Relaxed structures from a DFT study of interstitial H in amorphous In-Ga oxide (In:Ga = 1:2)

They can include metastable forms and reference structures, such as a clean host or a free molecule. Learned potentials proposed many of the starting structures, and made any amorphous part.

A periodic cell (Ga48HIn24O108, charge +1), relaxed in r2SCAN:
181
Lattice="13.0232 0 0 0 13.0232 0 0 0 13.0232" pbc="T T T"
In 12.743 0.416 0.009
O 2.329 10.466 0.047
In 10.103 5.213 0.092
O 0.422 7.168 0.165
Ga 11.32 10.597 0.46
O 9.279 3.346 0.605
O 9.575 10.06 0.586
O 2.953 1.123 0.67
O 0.501 2.265 0.675
O 11.964 4.424 0.741
O 8.423 6.458 0.656
Ga 2.732 12.264 0.706
Ga 8.717 8.393 0.761
Ga 7.444 3.435 0.991
O 8.991 12.594 1.036
In 2.217 8.428 1.08
In 3.506 4.775 1.177
Ga 0.459 5.65 1.245
O 11.124 1.333 1.297
O 6.7 1.763 1.336
In 5.131 10.591 1.317
O 7.065 9.4 1.426
O 0.982 12.666 1.557
In 5.793 7.492 1.737
Ga 8.185 11.005 1.731
Ga 11.993 2.942 2.022
O 4.221 8.8 2.014
O 6.577 12.1 1.957
Ga 1.704 1.643 2.095
O 5.183 5.532 2.084
O 2.152 6.239 2.068
O 11.662 11.016 2.191
O 3.609 11.688 2.21
O 9.424 8.311 2.52
In 10.146 0.001 2.728
O 2.722 3.453 2.657
O 7.694 4.086 2.73
O 1.711 9.331 2.833
Ga 6.764 0.732 2.946
O 12.854 5.215 2.999
In 0.629 11.152 3.032
O 9.997 5.662 3.105
O 0.24 2.239 3.159
O 6.941 6.896 3.376
O 2.752 0.989 3.482
O 10.748 2.928 3.503
Ga 6.243 4.995 3.517
In 10.687 9.605 3.546
O 8.987 11.087 3.47
Ga 8.766 6.987 3.55
O 8.438 0.906 3.726
Ga 9.299 4.002 3.706
Ga 3.906 2.355 3.778
In 1.712 5.052 3.911
O 11.947 7.925 3.947
O 5.267 0.825 4.015
Ga 11.589 6.153 3.96
Ga 3.321 9.21 3.994
Ga 3.561 12.366 3.961
O 5.242 3.553 4.119
O 11.347 0.031 4.43
O 4.465 10.667 4.377
O 1.859 11.763 4.516
O 12.437 10.34 4.622
In 12.246 1.997 4.946
O 4.423 7.88 4.869
Ga 0.253 8.594 5.175
O 3.145 5.277 5.315
O 8.798 4.351 5.421
O 0.867 6.636 5.42
O 8.671 7.224 5.369
O 2.054 8.97 5.393
O 6.282 5.37 5.453
In 6.417 7.525 5.51
O 0.549 3.885 5.569
O 10.099 9.924 5.635
In 8.209 11.014 5.598
In 9.036 1.235 5.727
O 3.533 2.539 5.697
Ga 11.378 11.614 5.676
Ga 4.628 4.375 5.784
O 11.204 5.675 5.758
O 6.705 9.606 5.923
Ga 5.052 11.021 6.078
O 3.81 12.575 6.114
O 0.781 1.31 6.171
In 5.339 1.257 6.218
O 7.307 2.149 6.234
O 6.477 12.293 6.23
In 2.945 7.198 6.259
Ga 1.832 2.765 6.415
Ga 12.91 5.415 6.424
In 1.696 12.509 6.416
O 10.757 2.124 6.466
Ga 9.432 5.934 6.511
O 9.659 12.371 6.48
Ga 7.289 3.981 6.602
O 12.414 8.471 6.92
O 12.782 11.695 6.853
Ga 10.625 8.9 7.088
O 5.452 3.622 7.265
O 4.173 6.045 7.601
O 6.592 7.56 7.682
O 4.871 10.087 7.744
O 8.44 4.929 7.832
O 9.797 7.415 7.814
Ga 6.689 9.426 7.943
O 7.86 10.947 7.922
O 2.315 8.324 8.046
O 2.118 3.313 8.112
O 5.508 0.815 8.218
O 0.165 5.695 8.19
Ga 11.036 1.862 8.253
O 10.54 10.309 8.293
Ga 6.68 12.389 8.313
In 0.406 7.763 8.572
Ga 9.491 11.93 8.556
Ga 12.669 12.107 8.613
O 1.299 12.937 8.641
O 11.123 0.078 8.8
In 3.915 4.231 8.796
Ga 5.431 6.679 8.81
O 8.229 0.309 8.905
O 12.321 3.038 8.898
Ga 3.58 9.319 8.87
Ga 0.841 4.194 9.233
O 9.774 2.645 9.421
Ga 8.587 4.565 9.676
In 8.944 7.841 9.713
O 7.322 9.158 9.694
O 12.815 10.635 9.746
O 4.6 8.043 9.798
O 2.332 5.109 9.945
O 5.745 11.931 9.938
Ga 5.117 0.93 9.971
O 7.327 3.303 10.05
O 5.329 5.323 10.05
Ga 11.065 10.144 10.094
Ga 1.727 0.615 10.249
Ga 8.178 1.65 10.201
O 4.506 2.741 10.221
O 3.025 10.447 10.224
Ga 11.27 3.562 10.389
O 7.88 6.199 10.364
O 10.91 8.349 10.409
O 9.656 11.258 10.468
O 0.621 7.847 10.61
O 3.513 0.312 10.732
O 12.861 4.62 10.899
O 1.479 2.338 10.967
O 10.006 4.786 10.967
Ga 4.427 11.36 11.084
Ga 5.808 3.848 11.154
O 6.443 1.271 11.254
In 1.176 10.509 11.344
Ga 7.181 9.864 11.39
In 1.72 6.219 11.496
Ga 4.638 8.064 11.63
O 0.973 12.61 11.586
O 9.05 0.97 11.748
O 11.639 2.336 11.796
Ga 12.251 7.932 11.867
O 8.223 8.386 11.948
O 5.343 9.764 11.918
In 3.32 2.223 12.001
Ga 7.345 6.308 12.144
H 10.077 7.524 12.115
Ga 9.355 12.145 12.115
Ga 0.345 3.373 12.218
O 7.588 11.441 12.24
O 3.069 7.547 12.394
O 12.47 9.686 12.405
O 7.001 4.439 12.521
O 11.222 12.14 12.483
O 4.447 3.789 12.639
O 5.779 7.084 12.675
O 10.754 7.224 12.749
Ga 10.139 1.934 12.845
O 4.642 12.091 12.807
In 6.55 0.139 12.966
O 1.605 4.657 13.005

A periodic cell (Ga48HIn24O108, charge +1), relaxed in HSE06:
181
Lattice="13.0232 0 0 0 13.0232 0 0 0 13.0232" pbc="T T T"
In 12.749 0.41 0.036
O 2.304 10.486 0.046
In 10.121 5.207 0.054
O 0.442 7.192 0.173
Ga 11.333 10.568 0.452
O 9.277 3.356 0.573
O 8.46 6.456 0.636
O 9.585 10.053 0.589
O 2.933 1.111 0.661
O 0.493 2.261 0.676
Ga 2.733 12.259 0.731
O 11.958 4.436 0.762
Ga 8.716 8.395 0.767
Ga 7.454 3.433 0.987
In 2.24 8.436 1.07
O 9.003 12.581 1.053
In 3.499 4.757 1.189
Ga 0.46 5.666 1.244
O 11.112 1.342 1.305
O 6.721 1.752 1.324
In 5.153 10.604 1.338
O 7.076 9.411 1.428
O 0.98 12.659 1.577
In 5.783 7.486 1.726
Ga 8.206 10.997 1.747
Ga 11.982 2.947 2.02
O 4.245 8.811 1.972
O 6.593 12.102 1.957
Ga 1.696 1.641 2.1
O 5.172 5.537 2.078
O 2.16 6.224 2.064
O 11.724 10.895 2.177
O 3.634 11.696 2.217
O 9.416 8.318 2.531
In 10.11 0.043 2.743
O 2.714 3.448 2.663
O 7.692 4.086 2.727
O 1.757 9.339 2.821
Ga 6.758 0.735 2.94
O 12.86 5.255 3.004
In 0.633 11.125 3.043
O 9.983 5.675 3.141
O 0.228 2.246 3.154
O 6.929 6.903 3.361
O 2.759 0.989 3.474
O 10.739 2.939 3.501
Ga 6.236 4.998 3.505
O 9.003 11.092 3.48
Ga 8.75 6.998 3.557
In 10.693 9.6 3.552
O 8.422 0.918 3.743
Ga 9.292 4.014 3.717
Ga 3.9 2.357 3.787
In 1.706 5.061 3.908
O 5.271 0.836 4.019
Ga 11.581 6.157 3.973
O 11.933 7.925 3.984
Ga 3.305 9.219 4.018
Ga 3.552 12.366 3.968
O 5.228 3.563 4.109
O 11.355 0.019 4.397
O 4.45 10.668 4.396
O 1.853 11.766 4.514
O 12.433 10.337 4.637
In 12.239 1.981 4.933
O 4.411 7.894 4.88
Ga 0.232 8.59 5.208
O 3.144 5.285 5.293
O 8.784 4.349 5.43
O 6.269 5.38 5.436
O 0.862 6.632 5.447
O 8.637 7.214 5.372
O 2.033 8.956 5.394
In 6.403 7.53 5.509
O 0.552 3.886 5.562
O 10.1 9.921 5.643
In 8.215 11 5.612
In 9.007 1.233 5.746
O 3.534 2.542 5.699
Ga 11.371 11.619 5.665
Ga 4.622 4.38 5.771
O 11.195 5.674 5.769
O 6.71 9.607 5.927
O 0.787 1.321 6.147
Ga 5.049 11.026 6.088
O 3.799 12.58 6.11
In 5.333 1.246 6.216
O 7.29 2.154 6.239
O 6.473 12.287 6.239
In 2.936 7.193 6.252
O 10.749 2.094 6.449
Ga 1.83 2.774 6.412
Ga 12.901 5.4 6.421
In 1.686 12.525 6.404
Ga 9.418 5.938 6.514
O 9.645 12.373 6.453
Ga 7.275 3.988 6.603
O 12.777 11.725 6.839
O 12.412 8.47 6.952
Ga 10.626 8.908 7.104
O 5.444 3.652 7.259
O 4.131 6.039 7.605
O 6.548 7.568 7.675
O 4.87 10.092 7.749
O 8.433 4.924 7.836
O 9.776 7.429 7.809
Ga 6.686 9.426 7.949
O 7.859 10.952 7.927
O 2.32 8.332 8.04
O 2.117 3.318 8.108
O 5.513 0.826 8.213
Ga 11.03 1.86 8.241
O 0.164 5.676 8.182
O 10.547 10.321 8.299
Ga 6.683 12.397 8.31
In 0.433 7.725 8.56
Ga 9.494 11.926 8.575
Ga 12.669 12.112 8.602
O 1.294 12.95 8.637
O 11.122 0.078 8.776
In 3.91 4.224 8.8
Ga 5.392 6.682 8.794
O 8.232 0.305 8.912
O 12.319 3.026 8.889
Ga 3.576 9.326 8.875
Ga 0.84 4.191 9.233
O 9.775 2.634 9.416
Ga 8.589 4.559 9.678
In 8.953 7.833 9.719
O 7.349 9.157 9.69
O 12.827 10.65 9.738
O 4.589 8.044 9.799
O 2.331 5.101 9.949
O 5.723 11.944 9.919
Ga 5.118 0.924 9.968
O 5.334 5.319 10.03
O 7.342 3.3 10.088
Ga 11.088 10.141 10.097
Ga 1.726 0.624 10.245
Ga 8.181 1.64 10.213
O 4.519 2.741 10.227
O 3.027 10.45 10.235
Ga 11.277 3.542 10.382
O 7.908 6.194 10.381
O 10.899 8.352 10.401
O 9.697 11.271 10.479
O 0.606 7.773 10.588
O 3.51 0.323 10.735
O 12.862 4.592 10.892
O 1.499 2.34 10.976
O 10.019 4.771 10.951
Ga 4.442 11.351 11.089
O 6.451 1.243 11.248
Ga 5.802 3.861 11.154
In 1.174 10.559 11.34
Ga 7.2 9.857 11.392
In 1.743 6.212 11.502
Ga 4.648 8.069 11.628
O 0.943 12.636 11.573
O 9.06 0.963 11.757
O 11.641 2.338 11.801
Ga 12.268 7.923 11.849
O 5.362 9.764 11.888
In 3.331 2.206 12.002
O 8.233 8.389 11.955
H 10.099 7.535 12.118
Ga 9.373 12.142 12.126
Ga 0.358 3.364 12.214
Ga 7.357 6.305 12.151
O 7.606 11.445 12.223
O 12.453 9.694 12.333
O 3.075 7.557 12.384
O 6.972 4.448 12.538
O 11.23 12.142 12.532
O 4.418 3.788 12.638
O 5.799 7.1 12.671
O 10.783 7.207 12.724
Ga 10.146 1.937 12.842
O 4.661 12.075 12.812
In 6.561 0.125 12.959
O 1.591 4.668 13.005

A periodic cell (Ga48HIn24O108, charge +1), relaxed in r2SCAN:
181
Lattice="13.0232 0 0 0 13.0232 0 0 0 13.0232" pbc="T T T"
In 12.739 0.405 0.034
O 10.791 7.23 0.045
O 2.3 10.491 0.05
O 0.481 7.201 0.204
Ga 9.232 8.217 0.539
O 9.585 10.054 0.535
Ga 11.317 10.643 0.462
O 2.935 1.152 0.63
O 9.293 3.446 0.611
O 0.482 2.249 0.678
In 10.157 5.364 0.723
Ga 2.743 12.289 0.68
O 12.029 4.395 0.766
O 8.352 6.468 0.765
Ga 7.44 3.48 0.98
O 8.993 12.531 1.048
In 2.237 8.458 1.067
In 3.561 4.8 1.185
O 11.097 1.342 1.317
O 6.73 1.805 1.318
Ga 0.524 5.681 1.264
O 6.896 9.54 1.501
In 5.104 10.652 1.524
O 0.985 12.67 1.556
In 5.893 7.586 1.685
Ga 8.157 10.938 1.719
Ga 12.036 2.9 2.038
O 5.244 5.603 2.037
O 6.578 12.195 1.973
Ga 1.742 1.649 2.086
O 2.2 6.217 2.087
O 4.19 8.77 2.068
O 11.638 11.052 2.201
O 3.529 11.727 2.242
O 9.434 8.342 2.466
O 2.741 3.448 2.632
O 7.707 4.122 2.729
In 10.14 12.966 2.732
O 1.683 9.323 2.832
Ga 6.803 0.796 2.942
O 12.871 5.249 3
O 10.018 5.667 3.027
In 0.626 11.144 3.022
O 0.283 2.222 3.172
O 6.941 6.952 3.395
O 2.781 0.999 3.482
O 10.798 2.987 3.507
Ga 6.248 5.058 3.494
Ga 8.764 7.037 3.509
O 8.967 11.075 3.478
In 10.672 9.608 3.559
O 8.487 0.968 3.71
Ga 9.295 3.978 3.716
Ga 3.948 2.358 3.765
In 1.728 5.033 3.91
O 5.323 0.914 4.031
Ga 11.611 6.157 3.982
O 11.923 7.928 3.969
Ga 3.317 9.156 3.977
Ga 3.493 12.358 4.013
O 5.213 3.637 4.079
O 11.33 0.026 4.445
O 4.439 10.655 4.354
O 1.789 11.798 4.539
O 12.422 10.334 4.615
In 12.265 1.977 4.937
O 4.406 7.869 4.915
Ga 0.238 8.598 5.193
O 8.719 7.239 5.333
O 8.807 4.367 5.406
O 3.109 5.266 5.357
O 6.292 5.391 5.445
O 0.847 6.635 5.423
O 2.043 8.969 5.392
In 6.415 7.54 5.506
O 0.55 3.877 5.561
In 8.203 11.006 5.619
In 9.049 1.218 5.729
O 3.549 2.539 5.676
O 10.096 9.925 5.661
Ga 11.374 11.601 5.686
Ga 4.631 4.401 5.767
O 11.198 5.656 5.752
O 6.681 9.613 5.913
Ga 5.066 10.982 6.057
O 3.804 12.56 6.082
O 0.776 1.312 6.2
In 5.352 1.262 6.223
O 7.33 2.149 6.234
O 6.463 12.286 6.237
In 2.915 7.2 6.285
O 10.787 2.11 6.445
Ga 1.852 2.763 6.381
Ga 12.909 5.406 6.426
Ga 9.428 5.957 6.515
O 9.653 12.364 6.506
In 1.69 12.51 6.453
Ga 7.283 3.984 6.57
O 12.394 8.448 6.94
O 12.787 11.652 6.853
Ga 10.602 8.881 7.113
O 5.452 3.62 7.234
O 4.157 6.038 7.605
O 6.589 7.559 7.672
O 4.861 10.073 7.746
O 8.392 4.948 7.789
O 9.775 7.403 7.845
O 7.833 10.921 7.926
Ga 6.684 9.404 7.989
O 2.127 3.275 8.094
O 2.269 8.313 8.076
O 5.496 0.829 8.224
Ga 11.106 1.722 8.186
O 0.157 5.652 8.199
O 10.519 10.262 8.346
Ga 6.633 12.367 8.322
In 0.356 7.752 8.622
Ga 9.463 11.875 8.604
Ga 12.685 12.009 8.623
O 1.279 12.915 8.651
In 3.912 4.226 8.783
Ga 5.434 6.672 8.794
O 11.15 13.005 8.805
Ga 3.557 9.314 8.87
O 8.18 0.219 8.966
O 12.333 2.955 8.954
Ga 0.841 4.128 9.198
O 9.752 2.386 9.317
Ga 8.559 4.646 9.62
O 7.343 9.146 9.731
O 12.832 10.535 9.733
In 8.983 7.823 9.822
O 4.583 8.025 9.772
O 5.634 11.964 9.929
Ga 5.054 0.911 9.981
O 2.292 5.032 9.976
O 5.33 5.311 10.022
O 7.391 3.312 10.068
Ga 1.653 0.67 10.245
Ga 8.135 1.606 10.205
O 4.513 2.76 10.21
Ga 11.072 10.109 10.151
O 3.009 10.434 10.238
Ga 11.053 3.305 10.278
O 7.852 6.202 10.389
O 10.171 4.859 10.545
O 10.907 8.323 10.496
O 9.674 11.243 10.509
O 0.518 7.774 10.662
O 3.422 0.418 10.761
H 11.957 5.238 10.848
O 1.35 2.432 10.949
O 12.836 4.808 10.944
Ga 5.823 3.85 11.137
Ga 4.44 11.27 11.131
O 6.416 1.264 11.247
In 1.159 10.515 11.354
In 1.748 6.25 11.492
Ga 7.2 9.827 11.454
O 0.89 12.626 11.54
Ga 4.662 8.04 11.602
O 9.035 1.005 11.792
O 11.589 2.415 11.818
O 5.355 9.734 11.871
In 3.233 2.315 11.961
Ga 12.148 7.906 11.995
O 8.214 8.342 11.979
Ga 9.334 12.161 12.136
Ga 7.384 6.315 12.183
O 7.563 11.462 12.213
Ga 0.231 3.429 12.285
O 3.082 7.575 12.374
O 12.439 9.7 12.407
O 6.986 4.452 12.514
O 11.211 12.178 12.483
O 4.428 3.818 12.617
O 5.785 7.071 12.655
O 4.607 12.058 12.832
Ga 10.102 1.984 12.899
In 6.502 0.141 12.977
O 1.587 4.659 12.982

A periodic cell (Ga48HIn24O108, charge +1), relaxed in HSE06:
181
Lattice="13.0232 0 0 0 13.0232 0 0 0 13.0232" pbc="T T T"
O 10.811 7.219 0.048
O 2.3 10.515 0.033
In 12.745 0.395 0.061
O 0.5 7.216 0.216
Ga 9.252 8.205 0.534
O 9.596 10.038 0.534
Ga 11.327 10.623 0.465
O 2.915 1.147 0.62
O 9.297 3.464 0.586
O 0.472 2.241 0.68
Ga 2.748 12.29 0.698
O 12.031 4.394 0.795
In 10.176 5.368 0.755
O 8.38 6.459 0.76
Ga 7.454 3.479 0.974
In 2.242 8.491 1.037
O 9.013 12.503 1.063
In 3.566 4.782 1.204
O 11.085 1.343 1.321
O 6.759 1.797 1.301
Ga 0.538 5.692 1.269
O 6.888 9.55 1.516
In 5.119 10.667 1.543
O 0.985 12.651 1.566
In 5.877 7.594 1.686
Ga 8.169 10.923 1.727
Ga 12.03 2.889 2.04
O 5.239 5.615 2.033
O 6.591 12.204 1.964
Ga 1.747 1.654 2.091
O 2.213 6.186 2.092
O 4.192 8.784 2.05
O 11.65 11.004 2.205
O 3.552 11.735 2.246
O 9.445 8.339 2.469
O 2.739 3.433 2.636
O 7.71 4.121 2.726
In 10.132 12.962 2.741
O 1.704 9.341 2.802
Ga 6.815 0.801 2.931
O 12.882 5.286 3.01
O 10.014 5.673 3.041
In 0.612 11.126 3.034
O 0.276 2.215 3.17
O 6.936 6.963 3.383
O 2.8 0.991 3.471
O 10.798 2.997 3.509
Ga 6.248 5.066 3.482
Ga 8.756 7.044 3.508
O 8.969 11.063 3.487
In 10.671 9.601 3.571
O 8.492 0.961 3.716
Ga 9.295 3.985 3.724
Ga 3.957 2.351 3.772
In 1.728 5.03 3.908
O 5.353 0.947 4.033
Ga 11.608 6.157 3.995
O 11.906 7.927 4.005
Ga 3.308 9.15 3.967
Ga 3.464 12.342 4.021
O 5.193 3.661 4.061
O 11.346 0.01 4.424
O 4.415 10.65 4.367
O 1.762 11.805 4.54
O 12.414 10.323 4.628
In 12.266 1.957 4.929
O 4.402 7.875 4.916
Ga 0.22 8.587 5.223
O 3.105 5.268 5.347
O 8.7 7.228 5.33
O 8.799 4.364 5.409
O 6.286 5.401 5.429
O 2.028 8.943 5.365
O 0.84 6.63 5.454
In 6.407 7.545 5.502
O 0.559 3.872 5.553
In 8.204 10.995 5.629
In 9.028 1.218 5.734
O 3.558 2.535 5.676
O 10.096 9.922 5.673
Ga 11.368 11.601 5.682
Ga 4.628 4.405 5.751
O 11.192 5.648 5.76
O 6.684 9.614 5.913
Ga 5.061 10.978 6.059
O 3.787 12.557 6.071
In 5.354 1.247 6.216
O 0.788 1.321 6.184
O 7.32 2.154 6.237
O 6.452 12.277 6.243
In 2.91 7.198 6.271
O 10.783 2.079 6.428
Ga 1.861 2.769 6.38
Ga 12.903 5.383 6.423
In 1.678 12.521 6.449
Ga 9.418 5.96 6.516
O 9.634 12.365 6.475
Ga 7.271 3.991 6.567
O 12.782 11.669 6.847
O 12.396 8.449 6.974
Ga 10.606 8.886 7.13
O 5.448 3.653 7.227
O 4.121 6.043 7.61
O 6.558 7.569 7.664
O 4.859 10.074 7.748
O 8.383 4.948 7.786
O 9.761 7.414 7.846
O 7.824 10.928 7.93
Ga 6.682 9.406 7.995
O 2.135 3.28 8.091
O 2.27 8.323 8.064
O 5.489 0.834 8.215
Ga 11.097 1.72 8.177
O 0.155 5.623 8.192
O 10.515 10.274 8.35
Ga 6.628 12.375 8.322
In 0.387 7.698 8.61
Ga 9.457 11.878 8.618
Ga 12.678 12.015 8.616
O 1.267 12.926 8.65
In 3.91 4.23 8.786
Ga 5.402 6.681 8.778
O 11.14 13.001 8.774
O 12.34 2.93 8.946
Ga 3.551 9.321 8.873
O 8.174 0.221 8.967
Ga 0.846 4.117 9.206
O 9.759 2.371 9.322
Ga 8.566 4.646 9.615
O 7.373 9.146 9.728
In 8.989 7.811 9.831
O 4.576 8.031 9.772
O 12.825 10.565 9.751
O 5.611 11.974 9.915
Ga 5.053 0.917 9.976
O 2.29 5.039 9.975
O 5.339 5.316 10.002
O 7.413 3.314 10.102
Ga 11.071 10.119 10.148
Ga 1.647 0.689 10.239
Ga 8.14 1.6 10.217
O 4.529 2.772 10.215
O 3.007 10.44 10.244
Ga 11.065 3.299 10.265
O 7.88 6.194 10.414
O 10.199 4.861 10.482
O 10.881 8.352 10.525
O 9.694 11.268 10.514
O 0.479 7.698 10.643
O 3.414 0.449 10.753
H 11.962 5.219 10.822
O 12.83 4.779 10.932
O 1.359 2.444 10.951
Ga 5.824 3.868 11.133
Ga 4.451 11.26 11.133
O 6.423 1.24 11.238
In 1.154 10.572 11.353
In 1.751 6.241 11.5
Ga 7.216 9.82 11.456
O 0.871 12.659 11.534
Ga 4.667 8.041 11.6
O 9.042 1.002 11.806
O 11.585 2.432 11.82
O 5.371 9.731 11.845
In 3.236 2.311 11.958
Ga 12.157 7.907 11.992
O 8.213 8.336 11.992
Ga 9.348 12.162 12.149
Ga 7.388 6.317 12.197
O 7.578 11.46 12.209
Ga 0.23 3.426 12.29
O 3.076 7.591 12.355
O 12.465 9.697 12.408
O 6.957 4.461 12.531
O 11.224 12.171 12.513
O 4.397 3.824 12.616
O 5.794 7.088 12.66
O 4.62 12.05 12.831
Ga 10.11 1.995 12.897
In 6.507 0.129 12.967
O 1.569 4.666 12.98

A periodic cell (Ga48HIn24O108, charge +1), relaxed in r2SCAN:
181
Lattice="13.0232 0 0 0 13.0232 0 0 0 13.0232" pbc="T T T"
O 10.757 7.25 0.025
O 2.25 10.434 0.062
O 0.439 7.166 0.156
Ga 11.297 10.633 0.435
O 9.287 3.458 0.548
Ga 9.203 8.226 0.53
O 9.558 10.062 0.531
O 2.938 1.102 0.623
O 0.48 2.24 0.6
O 12.008 4.399 0.743
In 10.145 5.375 0.671
O 8.324 6.475 0.747
Ga 2.714 12.236 0.658
Ga 7.442 3.475 0.935
O 8.95 12.541 1.011
In 3.544 4.793 1.143
In 2.225 8.405 1.076
O 11.082 1.369 1.208
Ga 0.495 5.643 1.216
O 6.72 1.806 1.291
O 6.876 9.548 1.501
O 0.969 12.665 1.539
In 5.087 10.653 1.591
In 5.876 7.584 1.672
Ga 8.149 10.939 1.716
Ga 12.02 2.897 1.968
O 5.223 5.598 2.006
O 2.177 6.226 2.041
O 6.562 12.199 1.996
Ga 1.733 1.631 2.051
O 4.174 8.757 2.08
O 11.635 11.049 2.168
O 3.473 11.702 2.245
O 9.406 8.351 2.457
O 2.728 3.45 2.603
O 7.7 4.116 2.69
In 10.131 13.014 2.662
O 1.659 9.292 2.835
Ga 6.799 0.823 2.933
O 12.865 5.251 2.975
O 10.01 5.67 2.998
In 0.628 11.129 2.995
O 0.258 2.203 3.107
O 6.926 6.94 3.374
O 2.773 1.005 3.463
O 10.787 2.97 3.458
Ga 6.237 5.051 3.458
Ga 8.753 7.029 3.488
In 10.657 9.619 3.535
O 8.967 11.098 3.46
O 8.491 0.998 3.672
Ga 9.294 3.976 3.669
Ga 3.926 2.374 3.756
In 1.723 5.057 3.873
Ga 11.607 6.164 3.95
O 11.907 7.94 3.945
O 5.324 0.945 4.024
Ga 3.307 9.15 3.974
Ga 3.467 12.364 4.009
O 5.199 3.65 4.067
O 4.435 10.657 4.331
O 11.265 0.066 4.426
O 1.762 11.811 4.527
O 12.406 10.351 4.588
In 12.273 2.009 4.898
O 4.403 7.871 4.915
Ga 0.235 8.606 5.16
O 3.1 5.277 5.324
O 8.705 7.226 5.313
O 8.82 4.363 5.369
O 6.306 5.382 5.426
O 0.844 6.651 5.372
O 2.039 8.982 5.391
O 0.545 3.894 5.529
In 6.415 7.535 5.492
O 10.085 9.925 5.64
In 8.205 11.015 5.602
In 9.128 1.208 5.677
O 3.528 2.547 5.659
O 11.2 5.662 5.728
Ga 11.366 11.615 5.655
Ga 4.626 4.433 5.759
O 6.688 9.61 5.894
Ga 5.065 10.985 6.037
O 3.802 12.565 6.057
O 0.754 1.333 6.206
In 5.376 1.288 6.202
O 7.401 2.119 6.236
O 6.464 12.286 6.21
In 2.909 7.196 6.276
Ga 1.839 2.786 6.367
Ga 12.915 5.432 6.399
In 1.685 12.529 6.439
O 10.834 2.119 6.451
Ga 7.289 3.961 6.501
Ga 9.431 5.95 6.489
O 9.674 12.364 6.512
O 12.774 11.678 6.823
O 12.389 8.464 6.908
Ga 10.596 8.888 7.096
O 5.469 3.563 7.172
O 4.206 5.995 7.542
O 6.596 7.55 7.654
O 4.876 10.072 7.727
O 8.425 4.856 7.773
O 9.759 7.398 7.811
O 7.854 10.93 7.893
Ga 6.701 9.401 7.959
O 2.127 3.314 8.071
O 2.291 8.305 8.056
O 5.517 0.824 8.2
Ga 11.285 1.742 8.185
O 0.209 5.729 8.155
O 10.541 10.273 8.332
Ga 6.652 12.361 8.287
H 9.327 2.957 8.413
In 0.355 7.819 8.607
Ga 9.486 11.884 8.588
Ga 12.69 11.978 8.602
O 1.296 12.875 8.631
In 3.936 4.182 8.746
O 11.199 0.02 8.827
Ga 5.445 6.648 8.776
O 12.338 3.1 8.85
Ga 3.582 9.3 8.851
O 8.193 0.226 8.963
O 9.763 2.464 9.13
Ga 0.897 4.236 9.189
Ga 8.395 4.726 9.644
O 4.59 7.991 9.749
O 7.381 9.165 9.691
O 12.85 10.492 9.686
In 8.988 7.806 9.802
O 2.387 5.096 9.94
O 5.66 11.946 9.899
Ga 5.065 0.868 9.954
O 7.367 3.27 10.038
O 5.354 5.236 9.953
Ga 8.053 1.561 10.236
O 4.5 2.701 10.193
Ga 11.088 10.096 10.155
O 3.017 10.402 10.225
Ga 1.698 0.558 10.251
Ga 11.302 3.792 10.263
O 7.689 6.288 10.332
O 10.916 8.291 10.428
O 9.984 4.965 10.52
O 9.697 11.25 10.488
O 0.552 7.85 10.649
O 3.473 0.298 10.76
O 12.908 4.7 10.85
O 1.431 2.305 10.926
Ga 5.787 3.822 11.139
Ga 4.432 11.288 11.107
O 6.397 1.235 11.263
In 1.159 10.395 11.33
Ga 7.189 9.834 11.41
In 1.695 6.233 11.461
O 0.918 12.527 11.544
O 11.574 2.515 11.649
Ga 4.624 8.051 11.585
O 9.079 1.02 11.712
O 5.352 9.731 11.807
Ga 12.116 7.862 11.944
In 3.272 2.238 11.961
O 8.197 8.344 11.96
Ga 9.329 12.177 12.11
Ga 0.31 3.386 12.159
Ga 7.346 6.348 12.17
O 7.561 11.473 12.163
O 12.349 9.685 12.318
O 3.049 7.566 12.35
O 6.987 4.462 12.466
O 11.2 12.179 12.472
O 4.447 3.762 12.611
O 5.741 7.076 12.646
Ga 10.155 2.071 12.75
O 4.599 12.008 12.85
In 6.485 0.102 12.999
In 12.749 0.381 13.016
O 1.612 4.64 12.964
